Relaxed structures: amorphous Al56Si23Ca21 oxide

A learned potential made each cell by melting and quenching, and DFT then relaxed it at 0 K.

A cell of the glass, with its volume free (Al22Ca8O59Si9), relaxed in r2SCAN+rVV10:
98
Lattice="10.7558 0 0 0 10.7558 0 0 0 10.7558" pbc="T T T"
Ca 2.139 1.732 0.185
Al 7.277 3.689 0.166
Al 8.966 5.799 0.213
O 9.277 10.006 0.35
O 10.115 1.795 0.486
O 2.253 7.893 0.528
O 3.187 3.893 0.585
Al 6.19 7.343 0.711
O 5.507 10.27 0.781
O 5.841 3.202 1.028
Al 9.997 3.477 0.999
Si 9.086 0.657 1.154
Al 5.792 1.28 1.172
O 8.484 4.262 1.289
O 7.926 7.092 1.271
O 7.593 1.123 1.421
Ca 3.398 6.052 1.379
O 5.197 7.907 2.006
Ca 1.085 9.186 1.951
O 1.868 1.34 2.33
O 10.018 6.285 2.273
Al 4.981 9.708 2.39
O 9.946 0.572 2.623
O 0.08 3.548 2.556
O 4.965 0.976 2.688
Si 8.806 7.303 2.711
O 9.342 8.821 2.916
O 3.258 9.886 2.871
Al 0.426 1.869 3.071
O 1.877 5.9 3.115
Al 3.325 1.059 3.236
Al 0.29 5.225 3.288
O 4.671 5.291 3.502
O 5.973 9.55 3.86
O 7.963 6.897 3.99
Al 9.308 10.26 3.972
Ca 5.746 7.219 4.112
O 1.38 8.39 4.061
O 3.547 2.768 4.179
O 7.945 0.452 4.497
Si 4.011 4.309 4.546
Al 2.46 6.788 4.553
Al 2.839 9.358 4.553
O 0.368 1.7 4.763
O 3.808 7.918 4.85
O 2.901 0.513 4.929
O 10.574 5.065 5.001
Si 6.583 10.496 5.022
O 10.464 9.986 5.254
O 2.857 5.082 5.389
O 7.702 4.393 5.581
Al 1.077 0.348 5.695
O 5.454 0.738 5.694
Al 4.204 1.953 5.679
Ca 9.569 3.009 5.716
O 5.075 3.685 5.759
Al 0.602 8.441 5.812
Ca 8.687 6.353 5.979
O 1.498 6.916 6.035
O 7.031 9.487 6.227
Al 1.156 5.228 6.282
O 1.977 9.563 6.251
Si 6.465 4.184 6.564
O 1.125 3.52 6.718
O 10.063 7.836 6.895
O 3.321 1.95 7.23
O 0.922 0.989 7.347
O 6.199 5.555 7.431
Ca 3.997 10.267 7.357
O 6.806 2.911 7.494
Si 1.781 2.349 7.594
O 8.515 0.989 7.694
Al 7.525 10.243 7.733
O 9.398 3.387 8.044
O 0.382 5.603 8.001
Si 8.099 2.415 8.334
Al 10.672 7.283 8.453
O 5.969 10.478 8.525
O 8.721 9.365 8.618
Al 0.062 4.096 8.845
O 1.152 8.444 8.889
Ca 10.529 10.633 8.978
O 1.362 2.851 9.098
Al 5.899 5.444 9.192
O 5.106 3.914 9.38
O 3.751 9.199 9.406
O 7.763 2.391 9.887
O 9.539 7.195 9.926
Al 5.418 9.648 9.927
O 7.505 5.219 9.978
Si 2.237 8.907 10.035
O 6.736 8.44 10.2
Al 8.497 8.669 10.165
O 10.392 4.625 10.485
O 5.154 6.329 10.516
O 1.578 10.337 10.525
O 4.388 1.635 10.654
Si 4.518 3.269 10.725

A cell of the glass, with its volume free (Al22Ca8O59Si9), relaxed in r2SCAN+rVV10:
98
Lattice="10.4789 0 0 0 10.4789 0 0 0 10.4789" pbc="T T T"
O 7.619 7.224 0.162
O 7.4 4.609 0.331
Ca 6.592 2.295 0.594
O 4.924 0.543 0.838
O 2.773 4.596 0.778
O 2.36 7.481 0.937
O 9.752 4.741 1.023
O 4.695 6.619 0.978
Al 3.935 8.254 1.033
Al 0.981 4.189 1.253
O 9.195 9.012 1.283
Al 1.199 1.196 1.398
Al 6.348 7.167 1.366
O 2.796 2.01 1.451
Al 3.073 5.962 1.786
Al 8.178 5.107 2.013
O 0.407 2.642 2.141
O 6.411 8.729 2.223
O 7.079 0.701 2.33
Ca 0.569 7.929 2.251
Al 7.932 9.669 2.286
O 0.778 10.331 2.433
Al 5.383 10.327 2.389
O 6.511 5.732 2.528
O 3.862 9.217 2.501
O 5.079 3.428 2.564
O 1.426 5.445 2.638
O 8.836 6.667 2.687
O 8.192 3.568 2.894
Al 3.635 2.359 3.011
Si 5.291 4.893 3.283
O 3.989 5.86 3.335
Al 9.698 2.899 3.424
O 4.581 0.955 3.548
O 8.509 9.156 3.883
Al 0.565 0.356 4.076
Ca 6.669 2.253 4.053
Si 8.697 7.501 4.053
Al 3.261 9.824 4.114
O 9.489 1.318 4.248
O 2.759 3.317 4.177
Al 1.689 4.694 4.259
O 2.192 0.723 4.502
O 0.042 3.94 4.618
O 10.226 7.379 4.621
O 2.049 8.508 4.594
O 5.679 4.543 4.81
O 7.481 7.082 5.007
O 6.806 0.336 5.219
O 4.544 9.316 5.226
Al 8.623 0.001 5.282
O 10.424 9.802 5.349
Si 0.726 8.364 5.534
O 2.171 5.677 5.646
Ca 4.838 7.101 5.783
O 7.923 3.419 5.867
Si 5.522 10.288 6.125
Al 9.56 3.953 6.155
Ca 2.423 2.038 6.305
Al 6.438 4.196 6.348
O 9.422 5.659 6.603
Al 7.904 6.527 6.588
O 4.616 1.034 6.742
O 8.596 0.025 7.019
O 6.455 5.793 7.116
O 0.723 7.902 7.068
Si 2.48 5.501 7.216
O 6.11 9.146 7.166
O 0.039 3.009 7.289
O 5.515 3.442 7.534
O 1.399 0.351 7.675
O 2.521 3.946 7.659
O 3.66 6.486 7.728
O 8.475 7.697 7.704
Al 7.711 9.293 7.878
Al 10.033 6.701 8.06
Al 4.871 2.082 8.338
O 1.192 5.821 8.266
Al 0.772 4.04 8.533
Ca 9.734 1.095 8.588
Si 2.158 0.538 9.04
O 5.801 0.714 9.015
O 3.132 1.838 8.99
O 9.549 4.906 8.963
Ca 2.008 7.889 9.022
Ca 5.431 5.241 9.167
O 3.293 9.865 9.41
O 8.223 9.607 9.515
O 10.158 7.64 9.687
Si 4.898 10.224 9.922
O 8.711 2.553 10.004
O 4.823 3.212 9.95
O 1.186 3.322 10.082
O 1.062 0.557 10.241
Si 8.855 4.139 10.199
Si 8.798 8.315 10.33
O 5.176 8.682 10.286
Al 3.113 3.053 10.421

A cell of the glass, with its volume free (Al22Ca9O60Si9), relaxed in r2SCAN+rVV10:
100
Lattice="10.8621 0 0 0 10.8621 0 0 0 10.8621" pbc="T T T"
O 10.184 4.157 0.146
Ca 8.096 5.162 0.259
O 7.775 8.221 0.335
O 4.181 10.274 0.668
O 5.727 2.69 0.833
Al 2.454 9.726 0.789
Ca 2.003 2.036 1.02
O 10.294 7.398 1.15
O 7.196 0.148 1.231
Ca 3.623 6.564 1.2
Al 7.243 1.92 1.403
O 5.411 8.001 1.499
Al 7.067 7.753 1.845
O 1.456 10.782 2.041
Al 4.602 9.397 2.151
O 8.828 1.716 2.431
Al 4.903 3.037 2.387
O 7.46 6.158 2.365
O 2.995 8.761 2.434
O 9.871 9.88 2.451
O 3.515 2.041 2.588
O 4.664 4.81 2.572
Al 8.29 10.679 2.565
Al 10.081 7.996 2.745
O 8.957 4.336 2.96
O 7.69 8.836 3.057
O 6.346 2.346 3.18
Si 0.445 10.25 3.162
Si 9.263 2.862 3.53
O 2.856 6.4 3.495
Si 8.405 5.727 3.643
O 0.693 8.652 3.579
O 5.172 9.942 3.677
O 0.016 2.761 3.8
O 9.596 6.788 3.855
Si 4.033 5.376 3.984
Al 2.352 8.038 3.974
O 7.687 0.15 4.203
Ca 3.807 0.73 4.401
Al 6.724 9.562 4.363
O 0.197 0.282 4.492
Al 7.047 1.711 4.698
O 3.718 4.035 4.804
O 8.494 2.642 4.923
Si 0.508 1.807 5.018
O 5.007 6.253 4.966
O 7.699 5.585 5.085
O 2.651 9.406 5.225
O 2.069 1.894 5.264
O 5.761 1.316 5.845
Al 6.197 5.379 5.932
O 1.848 7.219 5.856
O 6.668 9.062 5.982
Al 2.855 3.272 6.059
O 10.671 2.255 6.452
O 6.032 3.764 6.51
O 1.602 4.327 6.55
Si 1.826 8.758 6.507
O 0.286 8.995 6.881
Al 1.155 5.987 6.954
Ca 4.913 8.227 7.008
O 8.07 0.676 7.121
O 3.799 2.232 7.119
Si 5.442 2.387 7.068
O 10.39 5.345 7.272
O 6.223 6.299 7.45
Al 7.192 10.059 7.358
Ca 8.585 6.646 7.487
Al 9.468 1.503 7.552
Al 0.188 3.724 7.63
O 2.791 9.016 7.823
O 8.444 8.939 7.985
Al 10.057 9.51 8.119
O 10.541 0.339 8.326
O 5.704 10.034 8.331
O 3.822 4.721 8.41
O 1.609 6.658 8.501
O 5.837 2.12 8.634
O 9.656 2.887 8.675
Al 5.186 5.778 8.801
Ca 3.797 0.552 8.953
O 1.358 3.554 8.981
O 4.443 7.315 9.229
Al 2.745 7.781 9.176
Si 2.812 4.055 9.513
O 9.26 6.578 9.628
O 10.346 9.329 9.915
Al 0.232 0.107 9.997
Al 5.452 3.145 10.035
O 6.04 4.82 9.985
O 3.638 2.722 10.078
O 1.93 0.046 10.328
Si 9.657 2.794 10.381
Ca 0.5 5.914 10.417
Ca 6.161 9.577 10.479
Al 9.385 7.996 10.619
O 10.549 1.513 10.849
O 8.096 2.688 10.849
O 2.58 4.994 10.821
O 2.266 8.166 10.799

A cell of the glass, with its volume free (Al22Ca8O59Si9), relaxed in r2SCAN+rVV10:
98
Lattice="10.7857 0 0 0 10.7857 0 0 0 10.7857" pbc="T T T"
O 2.087 9.848 0.207
O 6.934 3.783 0.613
O 9.684 9.206 0.581
Al 10.257 7.512 0.724
O 10.764 0.723 0.758
O 5.14 0.995 0.942
O 9.63 4.434 0.926
O 2.358 1.497 1.136
Si 1.423 0.176 1.217
O 4.327 3.652 1.347
O 1.177 7.478 1.283
Ca 0.384 2.92 1.446
Al 5.831 4.64 1.639
Ca 2.812 5.833 1.607
Al 8.284 3.706 1.727
O 5.183 6.237 1.652
Al 5.718 10.269 1.705
Al 3.939 1.936 1.756
O 7.069 9.141 2.09
Al 8.778 9.174 2.138
O 9.429 7.534 2.317
O 8.777 2.205 2.37
O 4.362 9.468 2.619
O 1.619 4.358 2.807
O 1.435 10.385 2.759
O 7.207 4.633 2.914
Ca 5.8 7.73 3.247
O 6.518 0.619 3.251
O 3.771 1.268 3.402
O 9.322 10.372 3.357
Al 8.216 1.023 3.484
Al 3.191 10.29 3.648
Al 9.683 6.961 3.938
O 10.265 5.365 4.01
Si 0.674 4.3 4.11
O 0.078 2.776 4.208
Al 0.366 9.876 4.272
Al 5.254 1.042 4.36
Si 7.291 5.308 4.43
O 7.961 6.786 4.429
O 5.675 5.628 4.616
O 10.413 8.333 4.717
O 2.11 9.693 4.934
O 8.306 1.677 5.237
O 4.525 10.424 5.164
O 4.75 7.825 5.415
Al 10.072 1.923 5.481
O 5.521 2.315 5.453
O 7.816 4.286 5.511
O 1.436 4.554 5.516
O 10.613 0.207 5.627
Si 5.006 6.3 5.957
Al 7.071 2.816 6.066
Ca 8.823 9.205 6.134
O 3.672 5.456 6.221
Si 5.148 9.267 6.193
O 6.704 9.398 6.24
Al 2.57 9.92 6.637
Si 2.126 5.351 6.71
O 10.571 2.203 7.123
O 1.519 6.738 7.144
O 2.328 0.808 7.217
Ca 3.919 2.545 7.211
O 5.953 6.231 7.222
Al 0.553 0.444 7.358
O 4.043 9.311 7.398
O 1.044 9.458 7.428
O 6.483 3.26 7.681
O 9.558 7.82 7.735
O 2.256 4.244 7.931
Al 0.502 7.87 7.967
Al 6.4 4.907 8.292
O 6.012 0.177 8.698
Al 10.181 2.277 8.825
O 7.918 5.536 8.84
O 10.247 0.439 8.855
Al 8.474 7.222 8.944
O 0.035 5.076 9.152
O 7.254 8.457 9.19
Si 1.354 4.202 9.323
O 4.191 2.393 9.419
O 8.846 3.073 9.501
O 5.192 5.005 9.591
Ca 3.959 0.169 9.716
O 0.873 2.696 9.677
O 0.734 7.993 9.703
Si 6.74 9.928 9.685
Ca 6.716 2.129 9.799
Al 9.227 4.834 9.991
Al 4.049 3.875 10.265
Ca 5.413 7.219 10.339
O 7.919 0.083 10.38
Al 9.661 10.675 10.439
O 2.427 4.585 10.494
O 9.199 6.677 10.451
O 3.299 7.492 10.547
Si 1.919 8.195 10.779
O 5.583 9.493 10.781

A cell of the glass, with its volume free (Al22Ca8O59Si9), relaxed in r2SCAN+rVV10:
98
Lattice="10.9632 0 0 0 10.9632 0 0 0 10.9632" pbc="T T T"
Si 1.235 6.781 0.087
O 2.112 3.304 0.242
O 7.51 0.026 0.32
O 4.082 9.498 0.365
O 0.274 7.836 0.844
Al 9.466 0.167 0.919
O 9.149 6.198 0.871
O 7.333 8.307 0.919
O 9.524 1.9 0.978
Al 5.179 6.171 0.958
O 4.824 1.382 1.083
O 4.181 4.784 1.11
O 0.359 10.652 1.085
O 1.652 5.669 1.252
Si 2.675 4.312 1.387
Si 7.268 9.846 1.433
O 6.733 5.832 1.641
Si 7.9 6.917 1.646
Al 0.699 9.13 1.953
Ca 1.86 1.414 2.104
O 4.637 7.455 2.102
Al 3.812 9.159 2.176
O 8.768 10.062 2.201
O 2.219 8.534 2.419
O 6.099 10.158 2.51
O 3.468 10.842 2.566
Al 5 0.647 2.672
O 2.575 3.508 2.779
Ca 10.727 6.336 2.76
O 8.523 7.437 3.081
O 10.841 8.666 3.467
Al 9.166 9.024 3.624
Si 4.557 7.234 3.734
O 1.18 0.268 3.855
O 5.276 1.553 4.106
O 3.593 5.991 4.068
O 4.186 8.769 4.125
Ca 4.403 3.716 4.34
O 5.977 7.046 4.439
O 0.714 5.408 4.632
Ca 1.978 9.105 4.68
O 6.662 4.459 4.821
O 9.429 4.164 4.917
O 8.482 9.933 4.95
Si 0.754 0.834 5.266
O 10.226 1.412 5.298
Al 2.325 5.839 5.274
Ca 6.329 9.142 5.253
Al 7.941 3.456 5.452
O 7.585 1.678 5.64
Al 6.595 6.002 5.687
Al 8.872 0.47 5.793
Al 5.777 1.403 5.787
Si 10.642 4.785 5.758
O 1.913 1.798 5.901
O 2.836 4.319 6.024
O 2.144 7.322 6.108
O 0.7 10.404 6.219
O 7.641 7.275 6.406
O 5.14 2.792 6.58
O 5.551 10.826 6.565
Si 1.962 3.176 6.784
O 0.423 3.729 6.759
O 10.264 5.977 6.775
O 7.745 3.939 7.144
O 5.577 5.704 7.109
Al 9.109 7.125 7.333
O 10.249 8.465 7.41
Al 5.819 4.043 7.548
Si 10.787 9.972 7.527
O 9.437 10.954 7.505
Ca 1.227 7.29 8.047
O 2.475 2.918 8.282
Al 5.477 10.377 8.288
Ca 6.409 7.352 8.609
O 4.558 8.894 8.571
O 7.148 9.874 8.599
Al 8.001 3.511 8.773
O 0.87 9.972 8.76
O 8.588 6.664 8.957
Al 8.417 10.933 9.095
O 6.328 3.756 9.229
O 8.354 1.811 9.282
O 5.039 0.621 9.477
O 0.289 1.765 9.714
Al 1.965 2.33 9.803
O 9.28 4.079 9.861
O 0.299 6.078 9.908
Al 4.004 8.227 10.086
Al 9.534 5.834 10.153
O 2.405 7.469 10.158
O 9.754 10.606 10.187
Al 0.624 10.955 10.205
Al 9.772 2.43 10.334
O 5.13 6.937 10.382
O 2.369 0.691 10.496
Ca 6.364 2.056 10.71
Al 4.051 0.258 10.874

A cell of the glass, with its volume free (Al22Ca8O59Si9), relaxed in r2SCAN+rVV10:
98
Lattice="10.8583 0 0 0 10.8583 0 0 0 10.8583" pbc="T T T"
O 0.883 2.573 0.055
Si 2.783 8.369 0.064
Al 5.445 7.111 0.236
Si 8.233 8.332 0.183
Al 8.189 3.301 0.496
O 4.946 5.428 0.495
O 2.25 6.967 0.635
O 9.266 7.143 0.656
O 4.867 0.879 0.789
O 6.753 8.194 0.815
O 8.942 1.837 1.013
O 8.867 9.622 1.012
O 9.29 4.504 1.119
O 2.053 4.597 1.244
O 2.83 9.419 1.302
O 0.517 0.335 1.443
O 6.579 3.306 1.434
Ca 5.168 9.673 1.736
Al 8.496 0.395 1.779
Al 5.803 4.839 1.915
Al 3.165 5.93 1.905
Al 5.777 1.794 1.952
Al 9.072 5.97 2.026
O 4.533 7.282 2.107
Ca 0.199 3.371 2.177
Al 1.496 9.988 2.224
O 6.846 0.462 2.356
O 7.225 5.826 2.573
O 0.422 8.587 2.604
Al 9.589 9.018 2.587
O 4.324 4.671 2.802
O 10.532 5.711 3.024
O 8.81 7.585 3.235
O 2.135 2.642 3.278
O 9.234 10.577 3.258
O 4.821 1.967 3.368
O 2.375 6.555 3.447
Al 0.718 7.042 3.505
Al 3.73 3.286 3.688
Si 7.342 7.059 3.743
O 6.358 8.289 3.684
O 1.988 10.796 3.674
Al 4.59 7.896 3.819
O 4.258 9.627 3.923
Si 1.567 1.438 4.189
O 10.85 1.749 4.285
Ca 6.195 0.475 4.657
Al 9.737 0.465 4.795
O 7.4 6.323 5.184
O 0.339 7.434 5.209
Al 3.244 10.35 5.183
O 3.554 3.954 5.28
O 4.6 6.976 5.304
O 10.728 10.056 5.395
O 8.303 1.051 5.507
O 2.46 1.225 5.548
O 6.179 2.682 5.619
Ca 2.608 5.959 5.649
O 2.329 8.984 5.905
Ca 9.645 5.74 6.044
Si 0.68 8.839 6.046
Al 4.862 3.553 6.331
Al 5.954 6.469 6.284
O 4.656 10.73 6.39
Al 7.654 2.314 6.552
O 0.861 5.193 6.849
O 8.662 3.704 6.916
O 5.417 5.019 7.153
Al 2.421 1.635 7.284
O 6.381 7.773 7.412
O 4.074 2.389 7.476
O 0.256 8.739 7.593
Al 5.245 1.029 7.651
O 1.193 2.711 7.782
O 2.171 0.021 7.878
O 6.836 1.572 7.905
O 8.403 6.138 8.038
Si 0.901 4.244 8.15
Ca 3.866 9.253 8.101
Al 8.703 4.412 8.509
Si 7.346 7.242 8.606
Al 0.934 9.938 8.69
O 10.377 4.517 9.011
O 4.627 0.339 9.154
O 1.998 4.732 9.302
Ca 5.48 4.327 9.389
O 8.159 8.432 9.427
O 1.918 8.79 9.635
O 0.026 0.158 9.708
O 6.393 6.508 9.682
O 7.678 3.799 9.768
O 3.817 2.803 10.278
Si 3.939 1.165 10.37
O 4.321 8.276 10.353
O 2.451 0.614 10.573
Ca 0.399 5.957 10.647
Al 2.301 3.637 10.669
Si 0.859 0.946 10.828
